Relaxed surfaces of CuGaO2 (Pna21)

Miller indices refer to the conventional cell with roughly a = 5.5 Å, b = 6.7 Å, c = 5.4 Å. A slab's termination, or an adsorbate's site, needn't be the most stable one. Unless it was free, the lattice is the bulk crystal's, which may come from another functional.

A (100) slab with OH added as an adsorbate (8 Cu, 8 Ga, 1 H and 17 O atoms, net moment 1 μB), relaxed in HSE06+D4 with the first 19 atoms held:
34
Lattice="5.2365 0 0 0 6.618 0 0 0 23.4921" pbc="T T F"
O 0.333 2.427 5.666
Cu 0.045 4.243 5.923
O 0.561 6.065 5.918
Cu 2.063 2.942 6.224
Ga 4.978 0.996 6.556
O 3.14 0.863 6.684
Ga 2.191 5.912 6.731
O 3.179 4.344 6.976
O 0.462 0.939 8.356
Cu 2.926 0.506 8.821
Ga 2.847 3.944 8.8
Cu 0.59 5.757 8.894
O 1 3.918 9.007
O 3.56 2.401 9.44
Ga 0.172 2.357 9.521
O 3.438 5.433 9.751
O 0.82 2.124 11.241
Ga 2.791 5.666 11.471
O 0.942 5.71 11.552
Cu 3.023 2.343 11.72
Cu 0.103 3.892 12.113
O 3.63 0.524 12.152
Ga 0.24 0.652 12.185
O 3.228 4.154 12.422
O 0.773 0.834 13.998
Ga 2.591 3.961 14.171
O 0.747 3.918 14.295
Cu 2.782 0.606 14.604
O 3.432 2.401 14.703
Cu 4.935 5.928 14.651
Ga 0.033 2.347 14.959
O 3.168 5.46 15.019
O 0.59 1.781 16.569
H 0.257 2.267 17.323

A (011) slab (12 Cu, 12 Ga and 24 O atoms), relaxed in r2SCAN+rVV10 with the first 16 atoms held:
48
Lattice="5.4484 0 0 0 8.4064 0 0 0 25.5905" pbc="T T F"
Cu 0.116 2.531 11.154
Cu 2.608 6.734 11.154
O 2.39 2.093 11.553
O 0.335 6.296 11.553
Cu 2.84 3.892 12.223
Cu 5.332 8.096 12.223
O 5.114 3.608 12.744
O 3.059 7.811 12.744
Ga 2.282 1.044 13.079
Ga 0.442 5.248 13.079
O 0.533 0.864 13.661
O 2.191 5.067 13.661
Ga 5.006 2.374 14.123
Ga 3.166 6.577 14.123
O 3.257 1.85 14.437
O 4.915 6.054 14.437
O 0.138 1.133 7.35
O 2.587 5.336 7.35
Cu 3.876 1.762 7.519
Cu 4.297 5.965 7.519
Cu 0.392 2.757 8.314
Cu 2.332 6.96 8.314
O 2.63 2.553 8.634
O 0.094 6.756 8.634
Ga 0.299 0.173 8.906
Ga 2.425 4.377 8.906
O 0.686 4.114 9.593
O 2.038 8.317 9.593
Ga 3.072 1.372 10.011
Ga 5.101 5.576 10.011
O 4.81 0.838 10.391
O 3.362 5.041 10.391
Cu 2.584 3.562 15.164
Cu 0.14 7.765 15.164
O 0.355 3.052 15.641
O 2.369 7.255 15.641
Cu 2.803 0.639 16.255
Cu 5.37 4.842 16.255
O 5.238 0.424 16.819
O 2.935 4.628 16.819
Ga 0.521 2.074 17.239
Ga 2.203 6.277 17.239
O 2.263 1.83 17.708
O 0.461 6.033 17.708
Ga 3.408 3.207 17.822
Ga 4.764 7.41 17.822
O 4.984 2.889 18.518
O 3.189 7.093 18.518

A (320) slab (28 Cu, 28 Ga and 56 O atoms), relaxed in r2SCAN+rVV10 with the first 44 atoms held:
112
Lattice="5.1938 0 0 0 22.6266 0 0 0 24.3201" pbc="T T F"
O 0.528 3.266 10.403
O 3.305 5.078 10.398
Ga 5.152 5.026 10.549
O 3.305 10.494 10.53
O 3.125 22.197 10.542
Ga 2.555 8.808 10.57
O 0.708 8.964 10.607
Ga 5.152 10.649 10.567
Ga 2.555 14.432 10.588
O 0.528 19.887 10.595
O 0.708 14.38 10.739
O 3.125 16.192 10.734
Cu 2.72 20.296 10.846
Cu 2.72 3.258 10.884
Cu 0.123 1.99 11.845
Cu 0.123 7.578 11.883
O 0.528 11.682 11.995
O 3.305 13.494 11.989
O 3.125 7.988 12.134
Ga 5.152 13.442 12.14
O 3.305 18.911 12.121
Ga 2.555 0.222 12.18
O 0.528 5.677 12.186
Ga 2.555 17.225 12.161
O 0.708 17.38 12.199
Ga 5.152 19.066 12.159
O 0.708 0.17 12.331
O 3.125 1.982 12.325
Cu 2.72 6.087 12.437
Cu 2.72 11.674 12.475
Cu 0.123 10.407 13.437
Cu 0.123 15.995 13.474
O 0.528 20.099 13.586
O 3.305 21.911 13.581
O 3.305 4.701 13.713
O 3.125 16.404 13.725
Ga 5.152 21.859 13.732
Ga 2.555 3.015 13.753
O 0.708 3.171 13.79
Ga 5.152 4.856 13.75
Ga 2.555 8.639 13.771
O 0.528 14.094 13.778
O 0.708 8.587 13.922
O 3.125 10.399 13.917
O 5.089 8.366 6.734
Cu 1.419 9.342 6.973
Cu 1.734 4.285 7.184
Cu 4.358 4.428 7.183
O 3.413 15.787 7.161
O 0.388 3.066 7.254
O 2.993 5.617 7.262
O 2.848 10.401 7.294
Ga 2.599 14.138 7.365
O 0.758 14.297 7.478
O 3.196 22.07 7.667
Cu 0.308 6.939 7.804
O 1.016 20.054 7.751
Cu 5.008 21.521 7.824
Ga 4.163 9.351 7.967
Cu 0.351 12.527 8.034
Ga 5.004 15.722 8.099
Ga 2.755 20.362 8.12
Cu 2.934 11.934 8.321
O 0.052 10.831 8.705
Cu 2.854 16.91 8.71
O 0.813 17.205 8.77
O 3.543 18.857 8.756
Ga 5.182 2.311 8.872
O 0.752 0.599 8.975
Ga 2.591 0.581 9.009
Ga 2.71 6.168 8.992
Ga 0.186 18.941 8.989
O 3.363 2.185 9.117
O 3.287 7.963 9.108
O 3.242 13.656 9.087
O 0.883 6.043 9.325
Cu 0.095 21.889 10.381
Cu 5.139 16.214 10.465
Cu 2.692 14.402 13.939
Cu 2.543 20.077 13.855
O 3.48 7.622 14.996
O 0.645 0.009 15.233
O 0.69 5.702 15.212
O 0.766 11.48 15.203
Ga 0.113 7.496 15.328
O 3.349 13.065 15.345
Ga 5.188 13.084 15.311
Ga 2.783 17.35 15.331
Ga 2.585 11.354 15.448
O 2.649 2.833 15.615
O 0.946 17.435 15.564
O 3.41 19.086 15.55
Cu 0.257 19.381 15.61
Cu 0.337 1.73 15.999
Ga 0.158 15.929 16.2
Ga 2.407 20.569 16.221
Cu 2.948 1.137 16.286
Ga 1.566 4.314 16.353
Cu 2.905 6.726 16.516
Cu 2.411 14.77 16.496
O 3.613 16.237 16.569
O 0.599 14.221 16.653
O 3.355 21.994 16.842
O 0.251 3.263 17.026
Ga 0.002 22.153 16.955
O 0.396 8.048 17.058
Cu 1.761 9.236 17.137
Cu 4.331 9.379 17.136
O 2.985 10.599 17.066
O 0.816 20.505 17.159
Cu 4.016 4.322 17.347
O 2.493 5.299 17.586

A (100) slab (12 Cu, 12 Ga and 24 O atoms), relaxed in r2SCAN+rVV10 with the first 20 atoms held:
48
Lattice="5.1938 0 0 0 6.61 0 0 0 28.8275" pbc="T T F"
Ga 5.152 2.498 10.769
O 3.125 5.585 10.861
O 0.528 2.28 12.518
Ga 2.555 5.803 12.61
O 0.708 5.921 12.717
Cu 2.72 2.518 12.936
Cu 0.123 4.092 13.168
O 3.305 0.689 13.386
Ga 5.152 0.807 13.494
O 3.125 4.33 13.585
O 0.528 1.025 15.243
Ga 2.555 4.112 15.334
O 0.708 3.994 15.441
Cu 2.72 0.787 15.66
Cu 0.123 5.823 15.892
O 3.305 2.616 16.11
Ga 5.152 2.498 16.218
O 3.125 5.585 16.309
O 0.528 2.28 17.967
Ga 2.555 5.803 18.058
O 0.114 2.556 6.88
O 0.322 6.193 7.144
Cu 5.025 4.365 7.165
Cu 1.856 3.046 7.414
Ga 4.722 1.139 7.792
O 2.883 1.019 7.859
Ga 1.966 6.037 7.919
O 2.96 4.472 8.151
O 0.256 1.092 9.593
Cu 2.556 0.683 9.995
Ga 2.589 4.057 9.96
Cu 0.313 5.881 10.118
O 0.743 4.035 10.159
O 3.282 2.522 10.662
O 0.686 5.827 18.166
O 3.34 0.73 18.668
Cu 2.91 2.576 18.709
Cu 5.153 3.988 18.832
Ga 5.185 0.752 18.867
O 2.853 4.397 19.235
O 0.363 1.168 20.677
Ga 4.563 2.733 20.908
O 0.286 4.324 20.969
Ga 2.125 4.444 21.035
Cu 4.453 6.351 21.413
Cu 2.429 1.06 21.663
O 2.919 2.888 21.683
O 2.711 5.861 21.948
